Relaxed structures: amorphous Ti62Ge27Zr11 oxide

A learned potential made each cell by melting and quenching, and DFT then relaxed it at 0 K.

A cell of the glass, with its volume free (Ge9O68Ti21Zr4), relaxed in r2SCAN+rVV10:
102
Lattice="10.4178 0 0 0 10.4178 0 0 0 10.4178" pbc="T T T"
O 1.167 5.68 0.241
Ti 8.464 1.129 0.273
O 1.79 0.403 0.494
Ti 0.828 3.83 0.678
Ti 4.882 4.491 0.678
O 0.911 8.238 0.689
O 2.693 3.188 0.796
O 7.171 10.296 0.793
O 6.681 4.951 0.881
O 3.685 8.656 0.902
Ge 8.063 3.879 1.03
Ti 2.389 7.063 0.976
O 10.307 2.229 1.068
O 9.741 10.204 1.144
O 8.638 7.566 1.373
O 4.113 0.736 1.464
O 3.926 5.806 1.61
O 7.566 2.307 1.704
O 9.526 4.603 1.665
Ge 0.633 0.85 1.997
Ti 3.098 9.827 2.22
Ti 9.944 8.501 2.315
O 4.734 3.331 2.407
Ge 6.845 9.744 2.424
O 1.428 4.316 2.523
O 5.852 8.341 2.579
Ge 2.92 3.281 2.682
O 0.515 6.915 2.667
O 1.272 9.664 2.734
O 2.094 1.68 2.963
O 2.846 7.678 2.957
O 6.099 0.697 3.242
Ti 4.737 7.045 3.18
O 8.382 9.447 3.226
Ti 6.25 2.533 3.334
Ti 10.292 5.325 3.325
O 10.254 1.177 3.626
O 5.835 5.652 3.644
O 7.531 3.764 3.857
O 3.839 9.996 3.871
O 8.784 6.026 3.978
Ti 1.524 7.797 4.427
O 10.31 8.634 4.434
O 2.8 3.535 4.469
Ge 7.225 5.629 4.719
Ti 1.204 2.033 4.801
O 5.097 2.337 4.812
O 10.193 3.724 4.803
O 1.128 5.954 4.808
O 4.503 7.488 4.895
Zr 9.068 10.338 5.013
Ti 4.88 0.362 5.071
O 7.867 1.581 5.06
O 6.394 9.692 5.305
Ge 8.554 3.141 5.443
O 2.74 1.229 5.74
O 6.927 7.024 5.788
O 0.067 1.232 5.977
Ti 3.746 3.008 6.021
O 7.626 4.532 6.118
O 2.076 7.991 6.113
Ti 5.627 8.216 6.148
Ti 0.856 4.897 6.27
O 4.228 9.707 6.492
O 1.615 3.24 6.577
O 4.494 4.544 6.624
O 8.797 9.695 6.862
O 4.659 1.733 7.185
O 9.054 2.895 7.233
O 9.832 5.31 7.281
Ti 3.074 0.323 7.594
O 1.938 5.661 7.604
O 4.424 7.13 7.633
O 1.165 0.053 7.818
Ge 2.44 7.41 7.797
Ge 5.202 5.475 7.934
Zr 0.439 1.975 7.971
O 6.248 8.84 8.013
O 6.499 3.421 8.099
Ti 8.126 4.384 8.184
Ge 7.773 9.639 8.22
O 6.884 5.869 8.296
O 0.68 7.596 8.534
O 2.817 9.042 8.527
O 2.503 1.869 8.702
Ti 5.778 1.904 8.667
O 7.305 0.805 8.918
Ti 0.339 5.792 8.968
O 4.446 0.268 9.227
O 0.539 3.761 9.245
O 9.746 0.828 9.298
O 4.487 4.986 9.442
O 8.724 8.657 9.369
Zr 4.647 8.542 9.501
O 8.968 5.69 9.569
Zr 0.494 9.492 9.57
O 3.071 7.035 9.686
O 8.337 3.139 9.862
O 5.034 2.608 10.195
Ti 7.869 7.155 10.229
Ti 3.414 1.478 10.39
O 6.155 7.532 10.375

A cell of the glass, with its volume free (Ge9O68Ti21Zr4), relaxed in r2SCAN+rVV10:
102
Lattice="10.598 0 0 0 10.598 0 0 0 10.598" pbc="T T T"
O 5.001 3.071 0.067
O 1.867 3.829 0.072
O 4.223 8.127 0.081
O 9.624 6.582 0.47
Ti 3.74 4.511 0.648
O 6.995 7.307 0.607
Ti 9.564 4.737 0.694
O 5.585 5.228 0.843
Ge 6.591 3.742 0.93
O 4.503 0.142 1.103
O 2.079 9.456 1.241
O 1.91 1.234 1.253
O 9.961 2.545 1.317
Ge 1.387 2.988 1.621
O 7.988 4.904 1.612
Ti 2.865 7.727 1.646
O 3.433 6.028 1.657
O 0.43 4.692 1.999
O 3.104 3.454 2.099
O 6.434 2.611 2.287
Ti 7.767 6.913 2.287
Ti 3.154 0.042 2.412
O 8.48 8.546 2.559
O 10.007 0.078 2.652
O 3.968 8.704 2.776
Ge 9.946 1.777 2.971
O 1.522 7.344 3.015
O 0.948 2.415 3.334
O 6.337 7.166 3.313
O 9.364 6.222 3.531
Ti 0.529 5.739 3.599
O 3.434 1.426 3.662
Ge 9.276 9.512 3.751
O 8.635 2.129 4.023
Ge 6.886 2.884 3.966
Ti 3.382 3.369 3.968
O 2.055 10.032 3.988
O 7.503 4.524 4.057
O 2.317 4.85 4.144
Ti 5.196 8.32 4.272
O 5.125 3.744 4.52
Ti 1.75 8.161 4.737
O 10.448 8.586 4.675
O 5.431 10.005 4.712
O 10.481 4.546 4.99
Ti 1.88 0.997 5.089
Ti 8.685 5.141 5.236
O 8.467 10.043 5.213
O 3.623 7.81 5.257
O 0.126 1.051 5.425
O 6.709 1.853 5.402
O 2.482 2.811 5.505
O 1.186 6.615 5.53
O 6.049 7.59 5.977
Zr 8.802 1.319 6.235
Zr 1.551 4.526 6.206
O 8.799 6.845 6.151
Zr 5.247 0.531 6.422
O 8.682 3.552 6.375
Ti 5.324 4.15 6.417
O 3.026 0.425 6.504
O 6.931 5.146 6.512
O 1.357 9.136 6.539
O 4 5.352 6.657
O 4.668 2.47 6.85
Zr 9.911 8.607 6.765
Ti 4.557 7.277 6.912
O 0.612 3.107 7.312
O 7.013 0.293 7.364
O 4.526 9.242 7.386
Ti 7.441 6.799 7.499
Ge 2.746 9.535 7.554
O 9.516 10.398 7.635
O 2.908 7.622 7.982
Ti 7.886 3.932 8.074
O 8.174 8.365 8.151
O 8.6 2.133 8.26
O 6.062 3.735 8.272
O 1.526 5.127 8.268
O 0.098 7.529 8.367
O 5.735 6.9 8.466
O 8.208 5.636 8.67
O 4.85 0.781 8.814
Ti 4.588 2.537 8.843
O 2.867 2.746 8.752
Ti 7.87 10.11 8.766
Ge 1.147 3.301 8.994
Ge 2.35 6.408 9.082
O 2.554 10.065 9.255
O 0.485 1.553 9.655
O 10.11 3.951 9.68
O 3.787 5.585 9.684
O 6.362 9.495 9.745
Ti 9.219 1.988 9.997
Ge 10.541 7.694 10.082
Ti 4.701 9.961 10.1
O 8.426 0.464 10.298
O 7.84 3.372 10.322
Ti 5.528 6.855 10.349
O 10.461 9.401 10.417
O 1.612 7.118 10.536
Ti 1.269 10.576 10.515

A cell of the glass, with its volume free (Ge9O66Ti21Zr3), relaxed in r2SCAN+rVV10:
99
Lattice="10.5465 0 0 0 10.5465 0 0 0 10.5465" pbc="T T T"
O 5.046 7 0.032
Ge 6.595 2.772 0.317
O 1.499 0.593 0.581
O 7.79 5.871 0.611
Ge 8.18 9.603 0.587
O 10.053 4.419 0.731
O 1.65 3.237 0.773
O 5.782 4.256 0.777
O 2.127 7.809 0.798
O 6.608 10.273 1.115
O 3.41 5.175 1.237
Ti 9.472 6.075 1.175
Ti 6.15 6.214 1.249
O 4.189 10.406 1.521
Ge 2.441 6.506 1.897
O 9.166 8.984 1.878
O 6.849 2.196 2.005
Ti 2.501 0.742 2.08
O 9.618 2.217 2.145
Ti 4.378 3.991 2.132
Ti 0.463 3.422 2.163
O 3.998 2.181 2.284
O 6.654 7.668 2.279
O 0.948 5.612 2.406
O 5.578 5.331 2.969
O 1.243 10.123 3.008
Zr 5.438 0.532 3.114
O 1.711 2.252 3.132
Ge 8.234 2.097 3.22
O 8.922 6.309 3.164
O 3.419 6.93 3.291
Ti 10.187 9.15 3.385
Ge 7.59 7.389 3.727
O 0.576 7.722 3.741
O 7.507 0.54 3.752
O 3.519 4.266 3.842
O 3.362 0.373 3.905
O 10.434 4.092 3.948
O 7.663 3.518 4.241
Ti 0.164 5.962 4.234
Ti 3.128 2.393 4.418
Ti 4.49 5.888 4.422
O 8.534 8.694 4.449
O 5.519 9.48 4.391
O 5.07 2.097 4.521
O 9.302 1.794 4.812
O 6.35 6.945 4.928
Ti 1.8 10.167 4.915
O 10.457 10.02 5.107
Ti 9.383 3.541 5.426
O 1.601 6 5.368
O 1.855 1.248 5.606
Zr 8.488 0.004 5.688
O 4.015 7.308 5.726
Zr 6.317 3.128 5.788
O 9.589 5.568 5.828
Ti 5.472 8.484 5.832
O 5.062 4.657 5.987
O 2.856 3.24 6.125
O 6.783 1.108 6.296
O 2.127 8.975 6.323
O 0.029 3.033 6.726
Ti 2.264 7.039 6.658
O 7.162 9.168 6.674
O 8.058 3.501 6.866
O 4.429 10.013 6.926
Ti 1.599 2.3 7.239
Ge 5.615 0.654 7.541
O 9.086 0.904 7.51
O 5.032 2.343 7.517
O 3.164 5.691 7.548
Ti 3.963 4.02 7.601
Ge 9.734 5.966 7.583
O 8.322 6.935 7.846
O 0.616 6.992 7.776
O 5.575 7.524 7.909
O 1.742 0.658 8.122
Ti 2.803 9.659 8.165
Ti 9.051 2.563 8.275
Ti 7.203 8.249 8.312
O 2.401 3.387 8.559
O 9.902 4.579 8.624
O 2.883 7.79 8.622
O 5.068 4.825 8.831
Ti 4.427 6.515 8.942
O 6.317 10.347 8.945
O 0.148 2.262 9.217
O 1.025 9.197 9.211
O 3.821 10.134 9.524
Ti 0.438 0.392 9.711
O 7.84 2.709 9.667
Ge 1.261 7.455 9.747
Ti 0.963 4.048 9.84
O 1.708 5.68 9.827
O 7.653 8.365 10.05
O 9.289 0.118 10.303
O 5.229 1.822 10.32
Ge 5.208 0.066 10.509
O 10.18 7.157 10.501

A cell of the glass, with its volume free (Ge9O66Ti20Zr4), relaxed in r2SCAN+rVV10:
99
Lattice="10.8143 0 0 0 10.8143 0 0 0 10.8143" pbc="T T T"
Ti 3.016 4.219 0.12
Ti 8.186 5.051 0.109
O 5.631 1.735 0.174
Ge 6.994 8.293 0.275
O 0.461 1.413 0.457
Ti 7.282 0.956 0.627
O 3.366 5.924 0.736
O 5.293 8.289 0.819
O 7.127 10.051 0.754
O 9.76 5.333 1.084
Ti 2.014 1.607 1.309
O 8.391 7.795 1.297
Ti 9.966 8.716 1.257
O 2.629 0.006 1.724
Ti 4.227 7.132 1.677
O 2.99 3.367 1.786
O 7.527 4.875 1.849
O 0.556 7.811 1.88
O 7.903 1.488 2.249
O 9.836 10.125 2.32
O 1.056 5.143 2.563
O 5.727 3.25 2.797
Ti 9.31 5.159 2.823
O 2.99 7.954 2.811
O 5.334 6.236 2.855
O 1.344 2.11 3.081
Ge 8.634 0.23 3.211
O 9.677 3.45 3.2
Ge 6.335 4.82 3.266
Ti 1.187 6.811 3.278
Zr 3.539 9.969 3.336
O 4.833 0.641 3.381
Ti 2.3 4.105 3.489
O 7.302 10.114 3.717
O 10.176 6.472 3.891
Ge 5.03 2.209 3.997
O 2.827 5.763 4.129
Ti 10.774 2.496 4.178
O 7.805 5.08 4.222
O 5.022 8.748 4.156
O 9.675 0.931 4.453
O 3.583 2.986 4.666
O 1.049 3.926 4.911
Zr 4.463 6.898 4.944
O 2.464 10.315 4.955
O 5.407 4.848 5.059
O 0.926 7.931 5.052
O 8.693 8.512 5.337
Zr 6.744 9.117 5.299
O 5.898 2.228 5.564
O 6.397 7.117 5.602
Ti 9.919 7.364 5.725
Ge 1.375 9.396 5.925
O 10.545 2.403 6.12
Zr 7.281 5.218 6.265
O 9.172 5.894 6.304
O 8.028 0.457 6.429
O 10.792 10.286 6.408
Ge 9.751 0.855 6.485
Ti 4.441 3.623 6.469
O 3.794 7.84 6.498
O 5.708 10.238 6.657
Ti 1.195 3.627 6.825
O 2.937 4.438 6.806
Ti 6.338 1.033 6.98
O 8.149 3.497 7.269
O 5.636 4.631 7.531
O 1.775 8.749 7.514
O 1.886 2.144 7.599
O 9.955 8.045 7.728
O 4.585 2.196 7.857
O 0.347 4.786 7.862
O 7.224 6.454 7.967
Ti 3.623 8.66 8.214
O 9.802 1.275 8.31
O 3.793 10.467 8.396
Ge 8.556 7.452 8.584
O 6.897 1.558 8.69
Ti 2.708 1.082 8.806
Ti 8.51 2.747 8.806
O 4.746 7.258 8.904
Ti 5.701 5.839 9.085
O 1.2 0.031 9.16
Ti 0.913 8.574 9.218
Ti 5.522 2.699 9.523
O 7.644 8.674 9.456
Ge 0.002 5.228 9.563
O 9.164 6.185 9.647
O 0.681 6.888 9.734
O 2.604 8.552 9.777
O 7.123 3.773 9.888
O 9.6 3.85 9.873
O 4.579 4.349 9.853
Ge 10.435 0.552 9.95
O 1.381 4.39 10.341
O 2.994 2.09 10.351
O 10.333 9.526 10.376
O 8.81 1.206 10.465
O 6.742 6.361 10.592

A cell of the glass, with its volume free (Ge9O68Ti21Zr4), relaxed in r2SCAN+rVV10:
102
Lattice="10.4978 0 0 0 10.4978 0 0 0 10.4978" pbc="T T T"
Ti 7.915 2.212 0.012
O 9.324 1.035 0.328
O 9.982 5.99 0.31
O 8.248 4.077 0.457
Zr 3.859 7.442 0.49
O 3.844 2.478 0.58
Ge 7.48 7.131 0.613
O 8.74 8.391 0.603
O 0.425 9.478 0.614
O 1.715 1.034 0.724
O 4.819 5.276 0.836
O 2.069 6.73 0.785
O 5.699 0.221 0.888
O 5.994 8.037 0.918
Zr 0.33 7.42 1.344
Ti 3.707 0.806 1.372
O 1.789 3.716 1.517
O 7.459 2.307 1.765
O 3.837 9.272 1.819
O 7.664 6.055 2.015
Ti 0.883 0.02 2.278
Ti 8.124 4.09 2.312
Ti 5.912 9.548 2.35
O 9.854 3.641 2.562
O 4.018 6.928 2.643
O 4.715 1.402 2.829
Ti 4.907 5.237 2.841
O 1.51 8.757 2.793
Ge 0.93 4.29 2.901
O 2.368 0.877 3.05
O 6.28 4.007 2.975
O 0.921 6.044 3.001
O 9.884 0.197 3.166
O 7.26 8.417 3.208
O 7.018 0.234 3.308
O 9.64 7.731 3.349
O 3.706 4.14 3.439
Ge 3.271 8.37 3.402
Ti 6.427 2.046 3.508
Ti 7.847 6.832 4.027
O 4.739 9.24 4.084
O 8.46 5.047 4.178
Zr 3.506 2.25 4.317
O 8.05 2.43 4.321
O 1.423 3.333 4.35
O 5.93 6.34 4.414
Ge 0.684 7.416 4.368
Zr 8.633 9.614 4.381
O 2.435 7.612 4.77
O 5.39 2.474 4.929
O 0.195 9.042 5.156
Ge 8.24 3.779 5.386
O 0.277 6.12 5.499
O 8.292 7.541 5.613
O 6.782 9.759 5.715
O 3.808 0.504 5.799
Ge 5.018 9.701 5.909
Ge 5.211 6.591 6.003
Ti 0.877 2.96 6.09
O 4.067 5.309 6.128
O 9.66 3.271 6.239
O 1.202 1.106 6.341
O 4.293 8.122 6.414
O 9.116 10.409 6.361
O 2.987 2.857 6.451
O 7.071 4.377 6.512
Ti 0.437 9.803 6.807
O 7.041 1.654 7.068
O 1.281 4.379 7.214
Ge 0.719 6.21 7.175
Ge 2.949 1.194 7.338
O 6.368 6.828 7.254
O 0.89 8.038 7.427
Ti 7.507 10.434 7.377
Ti 3.264 4.497 7.533
O 2.424 9.943 7.711
Ti 8.027 7.092 7.791
O 5.592 9.952 7.834
Ti 6.636 3.203 7.894
O 2.402 6.25 7.879
O 9.63 5.933 7.987
Ti 3.001 8.033 8.105
O 4.459 1.7 8.214
O 8.304 8.766 8.326
O 5.081 4.331 8.358
O 8.232 3.332 8.746
O 10.489 10.2 8.72
O 1.933 1.625 8.842
O 4.361 7.324 9.042
O 7.513 0.402 9.347
Ti 5.359 0.578 9.363
O 2.923 4.134 9.444
O 7.623 6.327 9.535
Ti 9.383 4.79 9.611
O 2.344 8.558 9.745
Ti 1.703 10.321 9.682
O 6.1 2.496 9.818
O 0.227 3.596 9.753
O 3.719 0.026 10.033
Ti 9.143 9.925 10
Ti 4.652 3.861 10.158
Ti 1.784 2.919 10.378

A cell of the glass, with its volume free (Ge9O66Ti21Zr3), relaxed in r2SCAN+rVV10:
99
Lattice="10.745 0 0 0 10.745 0 0 0 10.745" pbc="T T T"
O 8.849 0.004 0.152
O 2.477 0.799 0.262
Ti 4.398 0.023 0.486
O 5.952 4.409 0.45
O 5.227 1.556 0.736
O 7.48 7.449 0.791
Ge 7.554 4.71 0.931
O 5.739 9.617 0.855
Ti 4.598 3.275 1.012
O 10.594 1.825 1.148
O 8.552 3.255 1.167
O 2.438 6.585 1.16
O 0.585 10.12 1.41
Ti 9.473 10.553 1.795
Zr 1.786 1.013 2.191
O 3.147 2.48 2.309
O 3.593 10.576 2.326
Ti 9.974 2.932 2.549
O 7.827 5.551 2.457
Ge 8.018 7.411 2.484
O 8.98 8.982 2.498
O 8.319 1.086 2.597
O 4.074 4.718 2.569
Ge 3.362 6.319 2.605
O 5.803 2.928 2.861
O 4.626 7.471 2.875
O 0.137 4.348 3.051
Ge 7.242 2.176 3.461
O 0.169 1.625 3.615
O 9.365 6.879 3.696
Ti 4.088 3.252 3.841
O 8.559 3.342 3.814
O 2.18 6.251 3.909
O 7.034 7.865 3.874
Ge 3.99 10.632 4.071
O 2.177 0.433 4.247
O 5.691 10.117 4.318
Ti 8.792 5.166 4.38
Ti 5.326 8.058 4.466
O 4.289 1.58 4.744
O 2.126 3.231 4.679
Ti 1.257 4.931 4.671
Ti 9.459 8.529 4.735
O 0.432 8.893 4.661
O 3.436 8.985 4.703
O 8.578 10.152 4.938
O 6.823 1.711 5.068
Ge 1.123 1.694 5.155
O 4.866 3.993 5.329
O 7.362 5.224 5.355
O 10.291 5.046 5.474
O 5.088 6.676 5.599
Ti 7.095 10.731 5.717
Ti 1.889 9.393 5.791
O 0.787 0.223 6.215
O 0.196 2.513 6.442
Ge 5.858 5.189 6.437
O 9.022 7.847 6.389
Ti 5.063 2.243 6.454
O 1.882 5.303 6.474
O 6.375 9.088 6.486
O 3.286 10.359 6.808
O 8.458 1.08 7.022
O 1.4 8.141 7.025
O 5.819 0.702 7.135
O 6.406 3.461 7.212
O 3.616 2.353 7.43
Zr 0.387 4.298 7.513
Ti 3.249 6.521 7.493
Ti 10.337 0.694 7.639
Ti 7.417 8.011 7.6
O 4.521 5.296 7.655
O 7.019 6.216 7.69
O 8.954 4.118 7.783
O 4.093 8.103 7.826
Ti 4.673 9.882 7.804
O 9.839 9.784 7.876
Ti 7.9 2.552 7.966
Ti 10.545 8.056 8.125
O 10.481 6.105 8.276
Ti 8.673 5.767 8.679
O 1.312 3.351 8.902
O 8.72 7.669 8.896
O 1.097 0.423 8.959
O 9.734 2 8.991
O 6.424 8.841 9.023
O 2.481 6.417 9.139
Zr 2.671 1.964 9.171
O 4.269 0.148 9.306
O 7.363 2.232 9.67
O 0.479 8.501 9.728
O 3.54 3.322 10.376
O 8.527 5.287 10.351
Ti 1.322 9.953 10.4
Ge 3.187 7.272 10.478
Ti 8.909 1.833 10.564
O 4.916 7.018 10.59
O 2.938 9.028 10.612
Ge 6.178 8.236 10.665
